Relaxed structures: Pm-3m ZrRu(100) on I4/mmm WSi2(001)

1 cell of ZrRu(100) on 1 of WSi2(001), with [001] along [100]; the film is strained by −1.6% and −1.6% in the plane and +0.8% along its normal. The learned potential PET-MAD placed the film on the substrate, for up to three pairs of terminations. DFT then relaxed up to 6 Å on each side of the interface, with the rest of the substrate held and the rest of the film rigid, and the same atoms of each slab alone.

The interface (4 Ru, 6 Si, 3 W and 4 Zr atoms), relaxed in r2SCAN+rVV10:
17
Lattice="3.2036 0 0 0 3.2036 0 0 0 38.4" pbc="T T F"
Si 1.607 1.6 7.549
W 0.003 3.203 8.826
Si 1.605 1.6 10.077
Si 0.001 3.203 11.382
W 1.602 1.602 12.671
Si 0 0 13.988
Si 1.6 1.601 15.327
W 3.202 3.203 16.573
Si 1.597 1.596 18.04
Ru 3.195 3.193 19.398
Zr 1.593 1.591 21.02
Ru 3.195 3.192 22.656
Zr 1.593 1.589 24.311
Ru 3.195 3.191 25.932
Zr 1.596 1.591 27.57
Ru 3.194 3.19 29.268
Zr 1.593 1.593 30.873

The strained slab of Pm-3m ZrRu(100) alone (4 Ru and 4 Zr atoms), relaxed in r2SCAN+rVV10:
8
Lattice="3.2036 0 0 0 3.2036 0 0 0 25.6" pbc="T T F"
Ru 3.191 3.183 7.171
Zr 1.589 1.581 8.522
Ru 3.191 3.183 10.231
Zr 1.589 1.581 11.82
Ru 3.191 3.183 13.461
Zr 1.592 1.583 15.1
Ru 3.19 3.182 16.797
Zr 1.589 1.585 18.403

The interface (4 Ru, 6 Si, 3 W and 4 Zr atoms), relaxed in r2SCAN+rVV10:
17
Lattice="3.2036 0 0 0 3.2036 0 0 0 38.4" pbc="T T F"
Si 1.607 1.6 7.372
W 0.003 3.203 8.649
Si 1.605 1.6 9.899
Si 0.001 3.203 11.204
W 1.602 1.602 12.494
Si 0.002 0 13.811
Si 1.606 1.602 15.123
W 0.003 0 16.395
Si 1.636 1.602 17.656
Zr 1.409 0 19.786
Ru 3.029 1.602 21.498
Zr 1.432 0 23.111
Ru 3.034 1.602 24.758
Zr 1.433 0 26.415
Ru 3.033 1.598 27.985
Zr 1.431 3.197 29.731
Ru 3.033 1.595 31.019

The strained slab of Pm-3m ZrRu(100) alone (4 Ru and 4 Zr atoms), relaxed in r2SCAN+rVV10:
8
Lattice="3.2036 0 0 0 3.2036 0 0 0 25.6" pbc="T T F"
Zr 1.465 0.007 7.294
Ru 3.061 1.601 8.814
Zr 1.459 3.202 10.523
Ru 3.061 1.601 12.133
Zr 1.46 0 13.795
Ru 3.06 1.599 15.364
Zr 1.458 3.197 17.111
Ru 3.06 1.595 18.399
